Relaxed point defects in Cd2OS (I-42d)

Each is one defect in a periodic cell, named by the atoms that it adds and removes. Nearby atoms may have rearranged, and its site needn't be the most stable one. Unless it was free, the lattice is the bulk crystal's, which may come from another functional.

One Cd vacancy (Cd23O12S12, charge +4), loosely relaxed in HSE06:
47
Lattice="2.7392 -8.2176 -5.4022 2.7392 8.2176 -5.4022 8.2176 -2.7392 5.4022" pbc="T T T"
O 5.505 -2.692 -8.069
Cd 3.998 -3.625 -6.888
Cd 6.873 -1.533 -6.81
Cd 3.981 1.453 -6.693
O 8.22 -2.624 -5.47
S 5.549 0.064 -5.392
O 2.741 2.683 -5.402
O 8.224 2.723 -5.286
S 5.423 5.455 -5.269
O 2.987 -7.919 -4.886
S 3.771 -6.814 -4.219
Cd 3.946 -1.39 -4.147
Cd 9.223 -1.189 -4.077
Cd 7.474 -3.941 -3.969
Cd 3.724 4.045 -4.016
Cd 12.546 -4.065 -3.916
Cd 7.024 1.477 -3.897
O 2.905 -6.07 -3.246
S 5.208 -7.912 -2.961
O 8.246 -5.52 -2.763
S 5.493 -2.898 -2.825
S 10.804 -2.693 -2.77
O 2.856 -0.059 -2.707
S 10.974 2.565 -2.661
O 8.174 5.506 -2.706
O 8.11 0.019 -2.642
S 5.348 2.83 -2.523
Cd 9.463 -9.663 -1.552
Cd 1.605 -1.376 -1.602
Cd 4.364 0.851 -1.472
Cd 6.723 -6.424 -1.445
Cd 9.535 -4.35 -1.346
Cd 6.871 -1.251 -1.343
Cd 9.513 1.004 -1.273
Cd 6.894 4.409 -1.283
Cd 4.321 -4.156 -1.056
S 8.048 -8.172 -0.181
O 10.96 -5.469 -0.018
S 8.296 2.785 0.034
S 8.199 -2.806 0.095
O 5.542 -0.068 0.059
Cd 9.685 -6.817 1.086
Cd 9.931 -1.469 1.329
Cd 4.332 -1.337 1.362
Cd 6.709 1.318 1.357
Cd 6.614 -4.166 1.494
S 8.42 -0.047 2.771

One Cd vacancy (Cd23O12S12, charge +3, atomic moments summing to 0.7 μB), loosely relaxed in HSE06:
47
Lattice="2.7392 -8.2176 -5.4022 2.7392 8.2176 -5.4022 8.2176 -2.7392 5.4022" pbc="T T T"
O 5.49 -2.826 -8.067
Cd 3.99 -3.896 -6.883
Cd 6.686 -1.9 -6.581
Cd 3.881 1.386 -6.575
S 5.644 0.052 -5.474
O 8.221 -2.763 -5.382
O 2.721 2.662 -5.328
O 8.213 2.781 -5.302
S 5.299 -5.642 -5.211
S 5.484 5.539 -5.176
Cd 3.876 -1.361 -4.151
Cd 12.768 -4.121 -4.074
Cd 9.249 -1.276 -4.064
Cd 7.158 -4.082 -3.985
Cd 3.849 3.982 -3.997
S 4.053 -6.508 -3.862
Cd 7.083 1.451 -3.908
O 3.205 -5.423 -3.169
S 11.001 -2.696 -2.89
O 8.23 -5.472 -2.721
S 5.481 -2.703 -2.735
O 2.777 -0.082 -2.734
O 8.202 0.025 -2.658
S 11.154 2.52 -2.629
O 8.31 5.344 -2.582
S 5.389 2.686 -2.495
Cd 9.676 -4.275 -1.473
Cd 1.437 -1.153 -1.345
Cd 6.902 -1.12 -1.326
Cd 4.108 0.877 -1.32
Cd 9.586 1.056 -1.279
Cd 9.678 -9.965 -1.218
Cd 6.994 -6.246 -1.158
Cd 6.905 4.297 -1.241
Cd 4.232 -4.144 -1.14
S 8.077 -8.254 -0.207
O 10.998 -5.441 -0.118
S 8.186 -2.852 0.002
O 0.128 -0.067 -0.006
O 5.487 -0.065 0.081
S 8.294 2.703 0.097
Cd 9.774 -6.834 1.028
Cd 4.746 -1.639 1.311
Cd 9.803 -1.472 1.389
Cd 6.613 1.345 1.373
Cd 6.756 -4.256 1.569
S 8.174 -0.119 2.711

One Cd vacancy (Cd23O12S12, charge +2), loosely relaxed in HSE06:
47
Lattice="2.7392 -8.2176 -5.4022 2.7392 8.2176 -5.4022 8.2176 -2.7392 5.4022" pbc="T T T"
O 5.462 -2.854 -8.044
Cd 4.016 -3.957 -6.805
Cd 4.107 1.551 -6.78
Cd 6.692 -1.896 -6.599
S 5.617 0.033 -5.483
O 8.254 -2.751 -5.423
O 2.824 2.662 -5.408
O 8.16 2.81 -5.296
S 5.446 5.627 -5.134
S 5.328 -5.626 -4.998
Cd 12.725 -4.134 -4.067
Cd 3.87 -1.376 -4.131
Cd 9.31 -1.254 -4.123
Cd 7.176 -4.053 -4.018
Cd 3.85 3.999 -4.005
Cd 7.063 1.444 -3.93
S 4.392 -6.444 -3.318
S 10.998 -2.67 -2.857
O 3.23 -5.445 -2.814
O 8.222 -5.446 -2.71
S 5.505 -2.666 -2.699
O 2.785 -0.071 -2.72
O 8.226 0.028 -2.698
S 11.194 2.45 -2.693
O 8.313 5.275 -2.635
S 5.345 2.654 -2.489
Cd 6.625 -6.301 -1.481
Cd 9.639 -4.277 -1.444
Cd 1.38 -1.146 -1.395
Cd 9.631 -9.969 -1.257
Cd 6.917 -1.069 -1.326
Cd 9.616 1.038 -1.302
Cd 6.913 4.256 -1.274
Cd 4.03 0.905 -1.219
Cd 4.157 -4.077 -1.113
S 7.974 -8.196 -0.398
O 10.986 -5.466 -0.102
O 10.928 5.266 -0.137
S 8.208 -2.799 0.025
O 5.492 -0.047 0.103
S 8.274 2.644 0.082
Cd 9.73 -6.919 0.927
Cd 4.776 -1.649 1.307
Cd 9.907 -1.441 1.332
Cd 6.613 1.347 1.438
Cd 6.786 -4.318 1.499
S 8.231 -0.141 2.706

One Cd vacancy (Cd23O12S12, charge +1, atomic moments summing to 0.8 μB), relaxed in HSE06:
47
Lattice="2.7392 -8.2176 -5.4022 2.7392 8.2176 -5.4022 8.2176 -2.7392 5.4022" pbc="T T T"
O 5.508 -2.767 -8.086
O 5.278 3.092 -7.899
Cd 3.903 -3.689 -6.975
Cd 4.054 1.59 -6.735
Cd 6.716 -1.826 -6.586
S 10.805 -0.033 -5.552
S 5.591 0.051 -5.459
O 8.212 -2.808 -5.41
O 2.773 -2.726 -5.432
O 2.754 2.72 -5.392
O 8.22 2.783 -5.351
S 5.48 5.559 -5.316
S 5.471 -6.118 -4.855
Cd 7.176 -4.291 -4.105
Cd 12.739 -4.038 -4.111
Cd 3.929 -1.385 -4.085
Cd 3.87 4.077 -4.077
Cd 9.286 -1.392 -4.036
Cd 7.15 1.422 -3.976
S 5.414 -7.496 -3.281
S 5.575 -2.8 -2.796
S 11.004 -2.748 -2.754
O 8.334 -5.493 -2.681
O 2.839 -0.055 -2.735
O 8.22 -0.013 -2.693
S 10.98 2.658 -2.734
O 8.137 5.527 -2.7
S 5.406 2.701 -2.613
Cd 6.813 -6.454 -1.395
Cd 1.392 -1.108 -1.416
Cd 6.877 -1.149 -1.353
Cd 9.587 -9.908 -1.302
Cd 9.585 -4.29 -1.349
Cd 4.136 0.977 -1.28
Cd 9.585 1.088 -1.332
Cd 6.906 4.317 -1.339
Cd 4.202 -4.21 -1.23
O 5.561 -0.068 0.035
S 8.228 -2.741 0.057
S 8.26 2.719 0.057
Cd 9.743 -6.862 1.128
Cd 6.579 -4.077 1.439
Cd 9.939 -1.417 1.365
Cd 6.648 1.305 1.374
Cd 4.339 -1.236 1.45
S 8.292 -0.089 2.745
O 8.171 -2.89 5.201

One Cd vacancy (Cd23O12S12), loosely relaxed in HSE06:
47
Lattice="2.7392 -8.2176 -5.4022 2.7392 8.2176 -5.4022 8.2176 -2.7392 5.4022" pbc="T T T"
O 5.493 -2.772 -8.081
O 5.357 2.974 -7.978
Cd 3.884 -3.69 -6.952
Cd 4.137 1.677 -6.862
Cd 6.692 -1.813 -6.573
S 10.812 0.012 -5.51
O 8.208 -2.807 -5.417
O 2.759 -2.729 -5.413
S 5.539 0.048 -5.449
O 2.767 2.731 -5.413
S 5.485 -6.115 -4.836
Cd 7.16 -4.271 -4.093
Cd 12.707 -4.033 -4.094
Cd 3.921 -1.404 -4.064
Cd 3.878 4.098 -4.109
Cd 9.296 -1.392 -4.037
Cd 7.142 1.426 -4.01
S 5.437 -7.487 -3.266
S 5.578 -2.802 -2.76
O 8.315 -5.488 -2.676
S 10.976 -2.768 -2.714
O 2.82 -0.053 -2.73
O 8.218 0.009 -2.706
O 8.111 5.566 -2.677
S 5.399 2.686 -2.617
Cd 6.796 -6.431 -1.364
Cd 4.07 -4.314 -1.352
Cd 1.362 -1.156 -1.432
Cd 6.872 -1.117 -1.365
Cd 9.631 1.108 -1.37
Cd 9.576 -9.891 -1.268
Cd 9.556 -4.309 -1.301
Cd 4.113 0.975 -1.272
Cd 6.895 4.31 -1.345
O 10.896 5.308 -0.199
O 5.441 -5.401 0.034
O 5.564 -0.038 0.041
S 8.25 2.71 0.041
S 8.203 -2.708 0.058
S 2.757 -2.642 0.083
Cd 9.855 -6.938 1.277
Cd 9.969 -1.405 1.333
Cd 6.51 -4.027 1.41
Cd 6.654 1.319 1.392
Cd 4.317 -1.205 1.455
S 8.188 -5.506 2.591
S 8.301 -0.1 2.742

One Cd vacancy (Cd23O12S12, charge -1, atomic moments summing to 0.7 μB), relaxed in HSE06:
47
Lattice="2.7392 -8.2176 -5.4022 2.7392 8.2176 -5.4022 8.2176 -2.7392 5.4022" pbc="T T T"
O 5.5 -2.765 -8.032
O 5.353 2.899 -7.942
Cd 6.889 -1.497 -6.871
Cd 4.119 1.65 -6.777
Cd 4.202 -3.933 -6.651
O 8.181 -2.684 -5.484
O 2.778 -2.788 -5.407
S 5.497 0.002 -5.4
O 2.728 2.738 -5.378
O 8.205 2.76 -5.379
S 5.41 -5.733 -5.124
Cd 7.12 -4.125 -4.139
Cd 9.305 -1.372 -4.061
Cd 3.837 4.114 -4.063
Cd 12.67 -4.073 -4.033
Cd 3.852 -1.407 -4.049
Cd 7.117 1.393 -4.031
S 5.4 -7.899 -2.952
O 8.242 -5.433 -2.715
S 5.527 -2.748 -2.707
S 10.944 -2.749 -2.704
O 2.764 -0.031 -2.711
O 8.227 0.01 -2.702
S 5.43 2.719 -2.65
Cd 6.817 -6.491 -1.392
Cd 4.095 -4.385 -1.364
Cd 1.353 -1.164 -1.386
Cd 9.629 1.122 -1.364
Cd 9.62 -9.889 -1.315
Cd 9.621 -4.405 -1.329
Cd 6.865 -1.082 -1.347
Cd 4.056 1.063 -1.28
Cd 6.868 4.378 -1.349
O 10.836 5.254 -0.185
S 8.141 -8.219 -0.097
S 8.23 -2.743 0.007
O 5.51 -0.002 0.016
S 8.223 2.733 0.017
S 2.764 -2.708 0.054
Cd 9.914 -6.994 1.293
Cd 6.556 -4.079 1.378
Cd 9.875 -1.381 1.368
Cd 4.35 -1.283 1.404
Cd 6.595 1.375 1.372
S 8.223 -5.532 2.579
O 5.43 -2.698 2.691
S 8.255 0.011 2.74

One Cd vacancy (Cd23O12S12, charge -2), relaxed in HSE06:
47
Lattice="2.7392 -8.2176 -5.4022 2.7392 8.2176 -5.4022 8.2176 -2.7392 5.4022" pbc="T T T"
O 5.515 -2.731 -8.089
O 5.343 2.901 -7.913
Cd 6.944 -1.551 -6.83
Cd 4.125 1.63 -6.754
Cd 4.232 -3.873 -6.688
O 2.769 -2.75 -5.405
O 8.247 -2.717 -5.425
S 5.473 -0.034 -5.377
O 2.73 2.741 -5.37
S 5.373 -5.527 -5.235
Cd 7.105 -4.127 -4.141
Cd 7.117 1.373 -4.061
Cd 3.862 4.12 -4.057
Cd 12.69 -4.045 -4.038
Cd 3.837 -1.399 -4.015
Cd 9.333 -1.363 -4.047
S 5.349 -8.105 -2.861
O 8.206 -5.457 -2.702
S 10.943 -2.767 -2.681
S 5.535 -2.728 -2.68
O 2.755 0.002 -2.693
O 8.236 0.019 -2.695
S 5.465 2.702 -2.664
Cd 6.756 -6.621 -1.459
Cd 4.137 -4.411 -1.379
Cd 1.372 -1.161 -1.372
Cd 9.636 1.131 -1.355
Cd 6.877 4.381 -1.362
Cd 9.61 -9.873 -1.346
Cd 9.583 -4.426 -1.328
Cd 6.843 -1.045 -1.337
Cd 3.996 1.15 -1.227
O 10.821 5.258 -0.224
S 8.176 -8.212 -0.066
O 5.497 -5.49 0.008
S 2.782 -2.743 0.014
S 8.222 -2.716 -0.002
O 5.476 0.018 0.013
S 8.218 2.737 0.021
Cd 9.96 -6.992 1.287
Cd 6.572 -4.099 1.351
Cd 9.86 -1.362 1.384
Cd 4.316 -1.288 1.425
Cd 6.568 1.383 1.364
S 8.242 -5.539 2.584
O 5.456 -2.726 2.665
S 8.23 0.038 2.718
